Relaxed surfaces of ThIr (Cmcm)

Miller indices refer to the conventional cell with roughly a = 3.9 Å, b = 11.1 Å, c = 4.3 Å. A slab's termination, or an adsorbate's site, needn't be the most stable one. Unless it was free, the lattice is the bulk crystal's, which may come from another functional.

A (111) slab (12 Ir and 12 Th atoms), relaxed in r2SCAN:
24
Lattice="5.7258 0 0 1.3397 5.9094 0 0 0 30.3231" pbc="T T F"
Ir 0.633 1.497 8.003
Th 3.494 1.923 8.012
Th 6.372 4.381 8.543
Ir 3.54 4.788 8.624
Ir 3.663 0.814 10.575
Th 0.791 1.246 10.708
Th 3.663 3.8 11.283
Ir 6.524 4.258 11.397
Ir 0.956 0.19 13.39
Th 3.815 0.625 13.48
Th 0.962 3.168 14.073
Ir 3.826 3.593 14.178
Ir 5.313 5.464 16.145
Th 2.451 5.889 16.25
Th 3.984 2.522 16.843
Ir 1.118 2.956 16.933
Ir 2.615 4.798 18.926
Th 5.476 5.256 19.04
Th 1.283 1.901 19.615
Ir 4.136 2.333 19.748
Ir 5.599 4.269 21.699
Th 2.768 4.675 21.78
Th 4.306 1.224 22.311
Ir 1.44 1.65 22.32

A (010) slab (6 Ir and 6 Th atoms), relaxed in r2SCAN:
12
Lattice="3.9168 0 0 0 4.1765 0 0 0 30.5704" pbc="T T F"
Ir 0 1.044 8.04
Th 1.958 3.132 8.266
Th 0 1.044 10.852
Ir 1.958 3.132 11.272
Ir 1.958 1.044 13.545
Th 0 3.132 13.98
Th 1.958 1.044 16.59
Ir 0 3.132 17.026
Ir 0 1.044 19.298
Th 1.958 3.132 19.718
Th 0 1.044 22.304
Ir 1.958 3.132 22.531

A (010) slab (6 Ir and 6 Th atoms), relaxed in r2SCAN:
12
Lattice="3.9168 0 0 0 4.1765 0 0 0 30.2183" pbc="T T F"
Th 0 1.044 7.879
Ir 1.958 3.132 8.33
Ir 1.958 1.044 10.476
Th 0 3.132 10.944
Th 1.958 1.044 13.547
Ir 0 3.132 13.983
Ir 0 1.044 16.235
Th 1.958 3.132 16.671
Th 0 1.044 19.274
Ir 1.958 3.132 19.742
Ir 1.958 1.044 21.888
Th 0 3.132 22.34

A (191) slab (18 Ir and 18 Th atoms), relaxed in r2SCAN:
36
Lattice="5.7258 0 0 0.6055 14.0773 0 0 0 28.1102" pbc="T T F"
Ir 5.881 13.076 8.166
Th 3.003 13.164 8.445
Ir 3.06 10.486 9.192
Th 5.921 10.597 9.403
Ir 6.027 7.811 10.304
Th 3.158 7.891 10.52
Th 5.232 0.125 10.631
Ir 2.364 0.274 10.992
Ir 3.291 5.175 11.425
Th 0.429 5.187 11.651
Th 3.044 11.58 11.792
Ir 5.899 11.744 12.181
Ir 0.559 2.417 12.543
Th 3.429 2.589 12.856
Th 6.007 8.897 12.861
Ir 3.137 9.078 13.249
Ir 4.229 13.922 13.724
Th 3.27 6.297 13.988
Th 1.354 14.03 14.122
Ir 0.395 6.404 14.387
Ir 1.488 11.248 14.861
Th 4.344 11.43 15.249
Th 0.59 3.66 15.254
Ir 3.46 3.832 15.567
Ir 4.451 8.582 15.929
Th 1.58 8.747 16.318
Th 3.59 1.062 16.459
Ir 0.728 1.074 16.685
Ir 1.655 5.975 17.118
Th 4.513 6.124 17.479
Th 1.466 12.435 17.59
Ir 4.323 12.516 17.806
Th 4.429 9.73 18.707
Ir 1.565 9.841 18.918
Th 1.622 7.162 19.665
Ir 4.47 7.251 19.945

A (171) slab (16 Ir and 16 Th atoms), relaxed in r2SCAN:
32
Lattice="5.7258 0 0 -2.0739 11.5269 0 0 0 28.5893" pbc="T T F"
Ir 3.155 10.09 8.156
Th 0.278 10.187 8.433
Ir 0.338 7.595 9.443
Th 3.197 7.75 9.628
Th 3.111 11.446 10.505
Ir 3.302 5.091 10.778
Ir 2.317 0.094 10.857
Th 0.436 5.096 10.987
Th 0.341 8.935 11.919
Ir 0.523 2.408 12.101
Ir 3.201 9.161 12.293
Th 3.379 2.645 12.39
Th 3.287 6.415 13.239
Ir 0.42 6.594 13.607
Ir 1.618 11.518 13.557
Th 0.828 0.146 13.957
Th 0.512 3.945 14.632
Ir 3.373 4.1 15.033
Ir -1.154 9.025 14.982
Th 1.704 9.204 15.35
Th 3.686 1.447 16.199
Ir 1.791 6.458 16.296
Ir 0.817 1.684 16.488
Th -1.075 6.683 16.671
Th -1.17 10.523 17.602
Ir 4.748 3.998 17.732
Ir 1.69 10.528 17.811
Th 1.88 4.172 18.085
Th 1.795 7.869 18.961
Ir -1.072 8.024 19.147
Th 4.714 5.432 20.156
Ir 1.837 5.528 20.433

A (131) slab (14 Ir and 14 Th atoms), relaxed in r2SCAN:
28
Lattice="5.7258 0 0 -1.7068 7.1586 0 0 0 31.4355" pbc="T T F"
Ir 3.392 4.133 8.018
Th 0.492 4.235 8.27
Th 3.353 6.314 9.632
Ir 0.477 6.598 9.915
Ir 0.552 2.169 10.152
Th 3.405 2.526 10.283
Th 0.578 4.612 11.933
Ir 3.45 4.977 12.194
Ir 3.654 0.489 12.363
Th 0.779 0.805 12.677
Th 3.634 2.917 14.18
Ir 0.766 3.253 14.492
Ir -0.766 5.91 14.692
Th 2.094 6.288 14.921
Th 0.953 1.188 16.514
Ir 3.813 1.566 16.744
Ir 2.28 4.223 16.944
Th -0.588 4.559 17.256
Th 2.268 6.671 18.759
Ir -0.607 6.987 19.072
Ir -0.403 2.499 19.242
Th 2.468 2.863 19.503
Th -0.359 4.95 21.153
Ir 2.495 5.307 21.284
Ir 2.57 0.878 21.521
Th 5.419 1.162 21.803
Th 2.555 3.241 23.166
Ir -0.345 3.343 23.417

A (112) slab (14 Ir and 14 Th atoms), relaxed in r2SCAN:
28
Lattice="6.0594 0 0 -2.5318 8.5087 0 0 0 27.9984" pbc="T T F"
Ir -0.569 7.608 8.037
Th 2.035 8.351 8.396
Th 0.174 5.172 8.879
Ir 3.079 5.977 9.345
Ir 0.312 2.491 9.695
Th 3.21 3.289 10.111
Th -1.053 8.424 10.596
Ir 4.332 0.799 11.014
Ir -0.859 5.652 11.503
Th 2.04 6.519 11.948
Th 0.173 3.152 12.424
Ir 3.105 3.976 12.88
Ir 0.414 0.385 13.272
Th 3.291 1.246 13.735
Th -1.03 6.392 14.263
Ir 1.847 7.253 14.726
Ir -0.843 3.662 15.118
Th 2.089 4.486 15.574
Th 0.222 1.119 16.05
Ir 3.12 1.986 16.495
Ir 3.989 6.839 16.984
Th 0.783 7.723 17.402
Th -0.949 4.349 17.887
Ir 1.95 5.147 18.303
Ir 5.242 1.661 18.653
Th 2.087 2.466 19.119
Th -2.305 7.795 19.602
Ir 2.83 0.03 19.962

A (113) slab (16 Ir and 16 Th atoms), relaxed in r2SCAN:
32
Lattice="6.0594 0 0 2.2616 11.8782 0 0 0 25.1386" pbc="T T F"
Ir 4.23 10.927 8.007
Th 6.354 4.922 8.054
Th 6.872 11.64 8.269
Ir 2.963 5.751 8.386
Th 4.957 8.578 9.115
Ir 6.367 2.477 9.192
Th 3.269 3.352 9.516
Ir 1.812 9.444 9.49
Ir 5.237 5.982 10.345
Th 1.494 0.065 10.477
Ir 4.351 1.011 10.783
Th 2.032 6.841 10.762
Ir 3.96 9.324 11.709
Th 6.263 3.6 11.769
Th 6.84 10.274 12.019
Ir 3.136 4.488 12.136
Ir 0.392 0.983 13.002
Th 5.008 7.075 13.119
Th 3.324 1.871 13.37
Ir 1.829 8.025 13.429
Ir 5.236 4.46 14.356
Th 3.757 10.508 14.377
Th 2.034 5.407 14.662
Ir 6.611 11.368 14.794
Th 6.318 2.12 15.623
Ir 3.977 7.905 15.648
Ir 3.22 2.995 15.946
Th 6.892 8.772 16.023
Ir 2.826 11.599 16.753
Th 4.976 5.71 16.87
Th 3.233 0.549 17.085
Ir 1.559 6.423 17.131

A (151) slab (14 Ir and 14 Th atoms), relaxed in r2SCAN:
28
Lattice="5.7258 0 0 0.9726 9.1595 0 0 0 29.0668" pbc="T T F"
Ir 6.16 7.036 8.116
Th 3.278 7.212 8.356
Ir 3.345 4.82 9.745
Th 6.203 4.922 9.923
Th 6.119 8.756 10.203
Ir 3.25 9.018 10.509
Ir 0.546 2.368 11.408
Th 3.402 2.623 11.669
Th 3.349 6.54 12.001
Ir 6.207 6.782 12.342
Ir 3.649 0.149 13.18
Th 0.77 0.416 13.555
Th 0.556 4.26 13.714
Ir 3.425 4.518 14.07
Ir 1.934 7.117 14.996
Th 4.803 7.376 15.353
Th 3.616 2.06 15.512
Ir 0.737 2.326 15.887
Ir 4.878 4.853 16.725
Th 2.01 5.095 17.066
Th 1.956 9.012 17.398
Ir 3.84 0.108 17.659
Ir 2.108 2.617 18.558
Th 4.965 2.879 18.864
Th 4.882 6.713 19.144
Ir 2.014 6.815 19.322
Th 2.081 4.423 20.711
Ir 4.925 4.599 20.951
